Relaxed structures from a DFT study of an SnS-type monolayer of SnSe; at +2% strain along the armchair axis with the other axis held

They can include metastable forms, forms that only their symmetry keeps from distorting, and reference structures, such as a clean host or a free molecule. Many lattices were held, and may come from another functional.

A free-standing sheet (2 Se and 2 Sn atoms), relaxed in r2SCAN+rVV10:
4
Lattice="4.5709 0 0 0 4.1758 0 0 0 17" pbc="T T F"
Sn 2.493 2.088 7.121
Se 0.207 0 7.22
Se 2.493 2.088 9.78
Sn 0.207 0 9.879

A free-standing sheet (2 Se and 2 Sn atoms), relaxed in r2SCAN+rVV10:
4
Lattice="4.5709 0 0 0 4.1758 0 0 0 17" pbc="T T F"
Sn 2.702 2.088 7.025
Se 4.569 0 7.27
Se 2.284 2.088 9.687
Sn 0.417 4.175 9.934

A free-standing sheet (2 Se and 2 Sn atoms), relaxed in r2SCAN+rVV10:
4
Lattice="4.5709 0 0 0 4.1758 0 0 0 17" pbc="T T F"
Sn 2.172 2.088 7.043
Se 0.235 0 7.279
Se 2.465 2.088 9.721
Sn 0.528 0 9.957

A free-standing sheet (2 Se and 2 Sn atoms), relaxed in r2SCAN+rVV10:
4
Lattice="4.5709 0 0 0 4.1758 0 0 0 17" pbc="T T F"
Sn 2.493 2.208 7.105
Se 0.207 4.055 7.239
Se 2.493 1.968 9.761
Sn 0.207 0.12 9.895

A free-standing sheet (2 Se and 2 Sn atoms), relaxed in r2SCAN+rVV10 while held at one point of the path of reversal:
4
Lattice="4.5709 0 0 0 4.1758 0 0 0 17" pbc="T T F"
Sn 2.173 2.085 7.023
Se 0.235 0 7.256
Se 2.465 2.089 9.702
Sn 0.527 0.002 9.936

A free-standing sheet (2 Se and 2 Sn atoms), relaxed in r2SCAN:
4
Lattice="4.7007 0 0 0 4.158 0 0 0 17" pbc="T T F"
Sn 2.564 2.079 7.14
Se 0.213 0 7.212
Se 2.564 2.079 9.788
Sn 0.213 0 9.86

A free-standing sheet (2 Se and 2 Sn atoms), relaxed in r2SCAN:
4
Lattice="4.7007 0 0 0 4.158 0 0 0 17" pbc="T T F"
Sn 2.811 2.079 7.023
Se 4.666 0 7.279
Se 2.316 2.079 9.678
Sn 0.462 0 9.936

A free-standing sheet (2 Se and 2 Sn atoms), relaxed in r2SCAN:
4
Lattice="4.7007 0 0 0 4.158 0 0 0 17" pbc="T T F"
Sn 2.163 2.079 7.029
Se 0.259 0 7.29
Se 2.517 2.079 9.71
Sn 0.614 0 9.971

A free-standing sheet (2 Se and 2 Sn atoms), relaxed in r2SCAN:
4
Lattice="4.7007 0 0 0 4.158 0 0 0 17" pbc="T T F"
Sn 2.564 2.224 7.118
Se 0.213 4.013 7.238
Se 2.564 1.934 9.762
Sn 0.213 0.145 9.882

A free-standing sheet (2 Se and 2 Sn atoms), relaxed in r2SCAN while held at one point of the path of reversal:
4
Lattice="4.7007 0 0 0 4.158 0 0 0 17" pbc="T T F"
Sn 2.161 2.078 7.006
Se 0.259 0 7.27
Se 2.518 2.079 9.688
Sn 0.616 0.001 9.952

A free-standing sheet (2 Se and 2 Sn atoms), relaxed in PBEsol:
4
Lattice="4.3211 0 0 0 4.2372 0 0 0 17" pbc="T T F"
Se 0.117 0.002 7.147
Sn 2.436 2.114 7.133
Sn 0.274 0 9.831
Se 2.278 2.12 9.816

A free-standing sheet (2 Se and 2 Sn atoms), relaxed in PBEsol:
4
Lattice="4.3211 0 0 0 4.2372 0 0 0 17" pbc="T T F"
Sn 2.357 2.16 7.159
Se 0.196 4.196 7.158
Sn 0.196 0.041 9.841
Se 2.357 2.078 9.842

A free-standing sheet (2 Se and 2 Sn atoms), relaxed in PBEsol while held at one point of the path of reversal:
4
Lattice="4.3211 0 0 0 4.2372 0 0 0 17" pbc="T T F"
Sn 2.358 2.145 7.147
Se 0.196 4.208 7.145
Sn 0.195 0.032 9.828
Se 2.357 2.09 9.83

A free-standing sheet (2 Se and 2 Sn atoms), relaxed in LDA:
4
Lattice="4.2813 0 0 0 4.1981 0 0 0 17" pbc="T T F"
Sn 2.41 2.095 7.129
Se 0.12 0.002 7.159
Sn 0.268 0.001 9.829
Se 2.26 2.1 9.799

A free-standing sheet (2 Se and 2 Sn atoms), relaxed in LDA:
4
Lattice="4.2813 0 0 0 4.1981 0 0 0 17" pbc="T T F"
Sn 2.335 2.132 7.157
Se 0.194 4.165 7.174
Sn 0.194 0.033 9.843
Se 2.335 2.066 9.826

A free-standing sheet (2 Se and 2 Sn atoms), relaxed in LDA while held at one point of the path of reversal:
4
Lattice="4.2813 0 0 0 4.1981 0 0 0 17" pbc="T T F"
Sn 2.336 2.118 7.137
Se 0.194 4.177 7.153
Sn 0.193 0.024 9.822
Se 2.335 2.078 9.806
